Relaxed crystal structures

Ca2Ir2Ge (C2/m), relaxed in r2SCAN:
{"group": "C2/m", "cell": {"a": 8.008, "b": 5.697, "c": 5.272, "beta": 119.2}, "sites": [["Ca", "4i", 0.6315, 0, 0.3564], ["Ir", "4e", 0.25, 0.25, 0], ["Ge", "2a", 0, 0, 0]]}

Ca2MgPd2 (C2/m), relaxed in r2SCAN:
{"group": "C2/m", "cell": {"a": 9.188, "b": 5.896, "c": 4.761, "beta": 114.28}, "sites": [["Ca", "4i", 0.6377, 0, 0.378], ["Pd", "4e", 0.25, 0.25, 0], ["Mg", "2a", 0, 0, 0]]}

Ca2Pd2Zn (Immm), relaxed in r2SCAN:
{"group": "Immm", "cell": {"a": 4.236, "b": 5.737, "c": 8.727}, "sites": [["Ca", "4i", 0, 0, 0.3015], ["Pd", "4g", 0, 0.2557, 0], ["Zn", "2b", 0, 0.5, 0.5]]}

LiCa2Pd2 (Immm), relaxed in r2SCAN:
{"group": "Immm", "cell": {"a": 4.228, "b": 5.796, "c": 8.743}, "sites": [["Ca", "4i", 0, 0, 0.3014], ["Pd", "4g", 0, 0.2592, 0], ["Li", "2b", 0, 0.5, 0.5]]}

NaCa2Pd2 (Immm), relaxed in r2SCAN:
{"group": "Immm", "cell": {"a": 4.491, "b": 6.222, "c": 8.426}, "sites": [["Ca", "4i", 0, 0, 0.2952], ["Pd", "4g", 0, 0.2863, 0], ["Na", "2b", 0, 0.5, 0.5]]}

Ca2Pd2H (P4/mmm), relaxed in r2SCAN:
{"group": "P4/mmm", "cell": {"a": 3.577, "c": 6.918}, "sites": [["Ca", "1c", 0.5, 0.5, 0], ["Ca", "1d", 0.5, 0.5, 0.5], ["Pd", "2g", 0, 0, 0.2654], ["H", "1a", 0, 0, 0]]}

LiCa2Pt2 (Immm), relaxed in r2SCAN:
{"group": "Immm", "cell": {"a": 4.24, "b": 5.674, "c": 8.624}, "sites": [["Ca", "4i", 0, 0, 0.3022], ["Pt", "4g", 0, 0.2587, 0], ["Li", "2b", 0, 0.5, 0.5]]}
